Relaxed structures from a DFT study of Mo(CH2CHCH)Cp(CO)2 adsorbed on Mo(110)

They can include metastable forms and reference structures, such as a clean host or a free molecule. Learned potentials proposed many of the starting structures, and made any amorphous part.

A slab (C10H9Mo101O2), relaxed in rev-vdW-DF2 with the first 50 atoms held:
122
Lattice="13.6343 0 0 -4.5448 12.8545 0 0 0 25" pbc="T T F"
Mo 0 0 6
Mo 2.727 0 6
Mo 5.454 0 6
Mo 8.181 0 6
Mo 10.907 0 6
Mo -0.909 2.571 6
Mo 1.818 2.571 6
Mo 4.545 2.571 6
Mo 7.272 2.571 6
Mo 9.998 2.571 6
Mo -1.818 5.142 6
Mo 0.909 5.142 6
Mo 3.636 5.142 6
Mo 6.363 5.142 6
Mo 9.089 5.142 6
Mo -2.727 7.713 6
Mo 0 7.713 6
Mo 2.727 7.713 6
Mo 5.454 7.713 6
Mo 8.181 7.713 6
Mo -3.636 10.284 6
Mo -0.909 10.284 6
Mo 1.818 10.284 6
Mo 4.545 10.284 6
Mo 7.272 10.284 6
Mo 0.909 1.286 8.226
Mo 3.636 1.286 8.226
Mo 6.363 1.286 8.226
Mo 9.089 1.286 8.226
Mo 11.816 1.286 8.226
Mo 0 3.856 8.226
Mo 2.727 3.856 8.226
Mo 5.454 3.856 8.226
Mo 8.181 3.856 8.226
Mo 10.907 3.856 8.226
Mo -0.909 6.427 8.226
Mo 1.818 6.427 8.226
Mo 4.545 6.427 8.226
Mo 7.272 6.427 8.226
Mo 9.999 6.427 8.226
Mo -1.818 8.998 8.226
Mo 0.909 8.998 8.226
Mo 3.636 8.998 8.226
Mo 6.363 8.998 8.226
Mo 9.089 8.998 8.226
Mo -2.727 11.569 8.226
Mo 0 11.569 8.226
Mo 2.727 11.569 8.226
Mo 5.454 11.569 8.226
Mo 8.181 11.569 8.226
Mo 7.244 2.529 10.411
Mo 4.525 2.554 10.436
Mo 3.635 5.135 10.449
Mo 9.124 5.166 10.401
Mo -2.703 7.748 10.424
Mo 7.277 10.3 10.442
Mo 0.885 12.826 10.43
Mo 8.168 0.006 10.478
Mo 10.885 0.022 10.465
Mo 13.617 0.008 10.471
Mo 1.809 2.572 10.457
Mo 10.005 2.563 10.477
Mo 12.706 2.579 10.471
Mo -1.812 5.145 10.471
Mo 0.913 5.138 10.45
Mo 6.371 5.131 10.473
Mo 0.014 7.713 10.461
Mo 2.747 7.697 10.476
Mo 5.46 7.695 10.483
Mo 8.174 7.748 10.46
Mo -3.633 10.292 10.459
Mo -0.908 10.283 10.462
Mo 1.824 10.278 10.454
Mo 4.562 10.271 10.468
Mo -1.837 12.848 10.461
Mo 8.234 3.831 12.505
Mo 0.892 1.296 12.6
Mo 3.627 1.282 12.571
Mo 6.319 1.294 12.635
Mo 11.77 1.318 12.618
Mo 5.372 3.826 12.643
Mo -0.003 3.869 12.602
Mo 2.713 3.868 12.602
Mo 1.874 6.42 12.607
Mo 7.339 6.399 12.648
Mo -0.839 6.461 12.565
Mo 9.998 6.457 12.589
Mo -1.812 9.01 12.588
Mo 0.89 9.008 12.608
Mo 3.569 9.029 12.589
Mo 9.1 8.951 12.626
Mo 2.71 11.537 12.587
Mo -2.731 11.571 12.587
Mo 0.007 11.573 12.585
Mo 5.419 11.575 12.595
Mo 8.148 11.602 12.567
Mo 9.073 1.251 12.723
Mo 10.979 3.892 12.728
Mo 4.582 6.423 12.713
Mo 6.371 9.059 12.757
C 6.893 3 13.988
C 8.791 5.244 14.061
C 6.089 7.217 14.282
O 7.416 1.786 14.374
O 10.102 5.244 14.383
C 7.774 9.091 14.641
H 5.04 6.973 14.671
H 8.668 8.401 14.695
Mo 6.964 4.91 14.856
C 6.49 8.465 14.904
H 7.942 10.013 15.209
H 5.809 8.959 15.606
H 8.733 3.118 16.496
H 6.095 2.554 16.579
C 6.536 3.539 16.712
C 7.935 3.836 16.665
C 5.83 4.754 16.922
C 8.09 5.24 16.873
H 9.035 5.779 16.882
H 4.75 4.865 16.984
C 6.796 5.806 17.023
H 6.579 6.86 17.173

A slab (C10H9Mo101O2), relaxed in rev-vdW-DF2 with the first 50 atoms held:
122
Lattice="13.6343 0 0 -4.5448 12.8545 0 0 0 25" pbc="T T F"
Mo 0 0 6
Mo 2.727 0 6
Mo 5.454 0 6
Mo 8.181 0 6
Mo 10.907 0 6
Mo -0.909 2.571 6
Mo 1.818 2.571 6
Mo 4.545 2.571 6
Mo 7.272 2.571 6
Mo 9.998 2.571 6
Mo -1.818 5.142 6
Mo 0.909 5.142 6
Mo 3.636 5.142 6
Mo 6.363 5.142 6
Mo 9.089 5.142 6
Mo -2.727 7.713 6
Mo 0 7.713 6
Mo 2.727 7.713 6
Mo 5.454 7.713 6
Mo 8.181 7.713 6
Mo -3.636 10.284 6
Mo -0.909 10.284 6
Mo 1.818 10.284 6
Mo 4.545 10.284 6
Mo 7.272 10.284 6
Mo 0.909 1.286 8.226
Mo 3.636 1.286 8.226
Mo 6.363 1.286 8.226
Mo 9.089 1.286 8.226
Mo 11.816 1.286 8.226
Mo 0 3.856 8.226
Mo 2.727 3.856 8.226
Mo 5.454 3.856 8.226
Mo 8.181 3.856 8.226
Mo 10.907 3.856 8.226
Mo -0.909 6.427 8.226
Mo 1.818 6.427 8.226
Mo 4.545 6.427 8.226
Mo 7.272 6.427 8.226
Mo 9.999 6.427 8.226
Mo -1.818 8.998 8.226
Mo 0.909 8.998 8.226
Mo 3.636 8.998 8.226
Mo 6.363 8.998 8.226
Mo 9.089 8.998 8.226
Mo -2.727 11.569 8.226
Mo 0 11.569 8.226
Mo 2.727 11.569 8.226
Mo 5.454 11.569 8.226
Mo 8.181 11.569 8.226
Mo 5.469 0.027 10.423
Mo 1.83 2.583 10.437
Mo 0.904 5.148 10.447
Mo 9.084 5.118 10.443
Mo 5.446 7.718 10.45
Mo 10.873 7.673 10.426
Mo -0.895 10.284 10.438
Mo 4.541 10.286 10.447
Mo 7.259 10.287 10.433
Mo 2.723 0.027 10.463
Mo 8.189 0.003 10.459
Mo -0.89 2.558 10.466
Mo 4.551 2.577 10.46
Mo 7.275 2.573 10.459
Mo 10.004 2.571 10.453
Mo 3.627 5.149 10.468
Mo 6.352 5.141 10.467
Mo 11.801 5.146 10.462
Mo 0 7.72 10.474
Mo 2.712 7.721 10.468
Mo 8.175 7.69 10.451
Mo -3.621 10.281 10.463
Mo 1.813 10.285 10.475
Mo 6.374 12.848 10.472
Mo 9.093 12.839 10.479
Mo 3.649 1.23 12.631
Mo 6.366 1.292 12.589
Mo 9.078 1.312 12.607
Mo 11.741 1.338 12.589
Mo -0.001 3.837 12.591
Mo 2.705 3.879 12.569
Mo 5.458 3.858 12.587
Mo 8.189 3.858 12.59
Mo 10.899 3.866 12.606
Mo -0.861 6.395 12.59
Mo 4.533 6.438 12.601
Mo 7.249 6.436 12.564
Mo 1.814 6.45 12.609
Mo -1.838 8.863 12.609
Mo 3.623 9.017 12.602
Mo 6.338 9.027 12.593
Mo 8.978 9.066 12.585
Mo -0.004 11.601 12.604
Mo 2.79 11.61 12.566
Mo 5.495 11.576 12.602
Mo 10.004 6.412 12.723
Mo 0.964 9.028 12.726
Mo -2.652 11.532 12.656
Mo 8.205 11.609 12.697
Mo 0.921 1.343 12.754
C -1.226 10.317 14.053
C 10.152 8.257 14.177
C -3.91 12.362 14.285
O 0.1 10.359 14.353
C 2.312 1.385 14.648
H 8.66 12.134 14.649
H 3.201 0.689 14.706
O 10.019 7.054 14.693
C 1.022 0.767 14.9
Mo -3.053 10.142 14.915
H 2.483 2.31 15.21
H 0.333 1.266 15.59
H -2.082 7.847 16.63
H 8.938 8.458 16.847
C -2.486 8.846 16.773
C -1.743 10.057 16.847
H -0.662 10.149 16.77
C 9.759 9.17 16.893
C 9.649 10.578 17.028
C -2.664 11.131 16.993
H 8.723 11.14 17.122
H -2.41 12.186 17.054

A slab (C10H9Mo101O2), relaxed in rev-vdW-DF2 with the first 50 atoms held:
122
Lattice="13.6343 0 0 -4.5448 12.8545 0 0 0 25" pbc="T T F"
Mo 0 0 6
Mo 2.727 0 6
Mo 5.454 0 6
Mo 8.181 0 6
Mo 10.907 0 6
Mo -0.909 2.571 6
Mo 1.818 2.571 6
Mo 4.545 2.571 6
Mo 7.272 2.571 6
Mo 9.998 2.571 6
Mo -1.818 5.142 6
Mo 0.909 5.142 6
Mo 3.636 5.142 6
Mo 6.363 5.142 6
Mo 9.089 5.142 6
Mo -2.727 7.713 6
Mo 0 7.713 6
Mo 2.727 7.713 6
Mo 5.454 7.713 6
Mo 8.181 7.713 6
Mo -3.636 10.284 6
Mo -0.909 10.284 6
Mo 1.818 10.284 6
Mo 4.545 10.284 6
Mo 7.272 10.284 6
Mo 0.909 1.286 8.226
Mo 3.636 1.286 8.226
Mo 6.363 1.286 8.226
Mo 9.089 1.286 8.226
Mo 11.816 1.286 8.226
Mo 0 3.856 8.226
Mo 2.727 3.856 8.226
Mo 5.454 3.856 8.226
Mo 8.181 3.856 8.226
Mo 10.907 3.856 8.226
Mo -0.909 6.427 8.226
Mo 1.818 6.427 8.226
Mo 4.545 6.427 8.226
Mo 7.272 6.427 8.226
Mo 9.999 6.427 8.226
Mo -1.818 8.998 8.226
Mo 0.909 8.998 8.226
Mo 3.636 8.998 8.226
Mo 6.363 8.998 8.226
Mo 9.089 8.998 8.226
Mo -2.727 11.569 8.226
Mo 0 11.569 8.226
Mo 2.727 11.569 8.226
Mo 5.454 11.569 8.226
Mo 8.181 11.569 8.226
Mo 2.746 0.025 10.431
Mo -0.908 2.576 10.447
Mo 9.068 5.118 10.429
Mo 8.175 7.701 10.444
Mo 10.879 7.692 10.443
Mo -0.875 10.312 10.41
Mo 1.825 10.3 10.439
Mo 5.459 0.024 10.452
Mo 1.814 2.572 10.456
Mo 4.543 2.581 10.465
Mo 7.267 2.567 10.465
Mo 9.996 2.561 10.454
Mo 3.629 5.141 10.454
Mo 6.356 5.138 10.457
Mo 11.801 5.143 10.464
Mo 0.893 5.159 10.477
Mo -0.015 7.702 10.453
Mo 2.719 7.712 10.466
Mo 5.459 7.712 10.457
Mo 4.548 10.277 10.455
Mo 7.289 10.265 10.477
Mo 9.996 10.278 10.487
Mo -4.537 12.847 10.461
Mo 6.371 12.84 10.461
Mo 3.634 12.853 10.457
Mo 0.912 1.303 12.588
Mo 3.634 1.266 12.596
Mo 6.35 1.289 12.596
Mo 9.069 1.271 12.598
Mo 11.812 1.309 12.59
Mo 8.174 3.845 12.576
Mo 10.9 3.802 12.564
Mo -0.011 3.862 12.591
Mo 2.713 3.865 12.597
Mo 5.439 3.867 12.603
Mo 1.842 6.42 12.628
Mo 4.545 6.437 12.591
Mo 7.286 6.437 12.584
Mo 9.936 6.401 12.604
Mo 3.662 8.999 12.589
Mo 6.39 8.991 12.594
Mo -1.744 9.09 12.591
Mo -2.758 11.623 12.631
Mo -0.019 11.57 12.613
Mo 2.736 11.56 12.57
Mo 5.437 11.569 12.601
Mo -0.929 6.394 12.718
Mo 0.933 8.969 12.677
Mo 8.088 11.637 12.729
Mo 9.151 8.979 12.782
C 10.713 7.929 14.1
C -0.434 9.801 14.341
C 9.538 10.858 14.256
O 11.056 6.646 14.37
C 0.623 7.476 14.49
H -0.187 10.88 14.638
H -0.323 6.945 14.772
C 0.638 8.917 14.817
O 8.526 11.503 14.766
H 1.468 6.927 14.961
Mo -2.617 9.669 15.028
H 1.419 9.304 15.479
H 9.884 7.472 16.805
H 8.528 9.817 16.769
C 10.313 8.464 16.923
C 9.598 9.694 16.91
H -1.128 8.034 17.105
C -1.938 8.759 17.079
C -3.095 10.757 17.07
H -3.333 11.817 17.073
C -1.799 10.18 17.168
H -0.864 10.723 17.283

A slab (C10H9Mo101O2), relaxed in rev-vdW-DF2 with the first 50 atoms held:
122
Lattice="13.6343 0 0 -4.5448 12.8545 0 0 0 25" pbc="T T F"
Mo 0 0 6
Mo 2.727 0 6
Mo 5.454 0 6
Mo 8.181 0 6
Mo 10.907 0 6
Mo -0.909 2.571 6
Mo 1.818 2.571 6
Mo 4.545 2.571 6
Mo 7.272 2.571 6
Mo 9.998 2.571 6
Mo -1.818 5.142 6
Mo 0.909 5.142 6
Mo 3.636 5.142 6
Mo 6.363 5.142 6
Mo 9.089 5.142 6
Mo -2.727 7.713 6
Mo 0 7.713 6
Mo 2.727 7.713 6
Mo 5.454 7.713 6
Mo 8.181 7.713 6
Mo -3.636 10.284 6
Mo -0.909 10.284 6
Mo 1.818 10.284 6
Mo 4.545 10.284 6
Mo 7.272 10.284 6
Mo 0.909 1.286 8.226
Mo 3.636 1.286 8.226
Mo 6.363 1.286 8.226
Mo 9.089 1.286 8.226
Mo 11.816 1.286 8.226
Mo 0 3.856 8.226
Mo 2.727 3.856 8.226
Mo 5.454 3.856 8.226
Mo 8.181 3.856 8.226
Mo 10.907 3.856 8.226
Mo -0.909 6.427 8.226
Mo 1.818 6.427 8.226
Mo 4.545 6.427 8.226
Mo 7.272 6.427 8.226
Mo 9.999 6.427 8.226
Mo -1.818 8.998 8.226
Mo 0.909 8.998 8.226
Mo 3.636 8.998 8.226
Mo 6.363 8.998 8.226
Mo 9.089 8.998 8.226
Mo -2.727 11.569 8.226
Mo 0 11.569 8.226
Mo 2.727 11.569 8.226
Mo 5.454 11.569 8.226
Mo 8.181 11.569 8.226
Mo 8.183 0.047 10.41
Mo 10.935 0.013 10.448
Mo -0.888 2.578 10.441
Mo 3.633 5.128 10.437
Mo 9.083 5.145 10.449
Mo -0.011 7.697 10.433
Mo 2.712 7.672 10.431
Mo 4.526 10.283 10.425
Mo 7.278 10.292 10.447
Mo 0.022 0.004 10.46
Mo 1.83 2.56 10.464
Mo 4.55 2.568 10.46
Mo 7.276 2.573 10.452
Mo 10.018 2.577 10.465
Mo 0.905 5.122 10.463
Mo 11.814 5.144 10.462
Mo 6.342 5.155 10.474
Mo -2.729 7.719 10.458
Mo 5.444 7.71 10.48
Mo 8.175 7.72 10.466
Mo -0.898 10.28 10.488
Mo 1.8 10.277 10.454
Mo 9.985 10.298 10.473
Mo -1.793 12.841 10.468
Mo 0.912 12.848 10.475
Mo 5.401 11.539 12.535
Mo 0.936 1.265 12.587
Mo 3.659 1.267 12.6
Mo 6.367 1.314 12.613
Mo 9.101 1.341 12.647
Mo -0.006 3.826 12.574
Mo 2.751 3.854 12.591
Mo 5.45 3.861 12.589
Mo 8.194 3.857 12.597
Mo 10.913 3.894 12.585
Mo -0.901 6.447 12.583
Mo 1.814 6.411 12.555
Mo 7.335 6.396 12.604
Mo 10 6.417 12.605
Mo -1.835 8.972 12.591
Mo 3.56 8.954 12.58
Mo 6.367 8.978 12.648
Mo 9.095 8.99 12.59
Mo -2.707 11.554 12.604
Mo 2.797 11.684 12.594
Mo 11.79 1.236 12.661
Mo 0.922 8.987 12.665
Mo -0.022 11.555 12.733
Mo 8.127 11.597 12.727
Mo 4.559 6.443 12.762
C 2.424 10.228 14.019
C 4.972 8.259 14.205
O 1.088 10.252 14.371
C 6.536 11.325 14.402
C 10.647 1.008 14.555
H 9.555 0.757 14.717
O 5.005 7.044 14.716
C 6.983 12.677 14.711
Mo 4.381 10.142 14.826
H 7.097 10.543 14.941
H 10.914 1.847 15.211
H 7.797 12.795 15.438
H 1.915 9.921 16.568
C 2.988 10.046 16.69
H 3.223 12.283 16.705
H 3.746 7.935 16.751
C 3.947 9.002 16.801
C 3.68 11.298 16.77
C 5.236 9.603 16.947
C 5.06 11.017 16.948
H 6.177 9.067 17.043
H 5.849 11.758 17.032
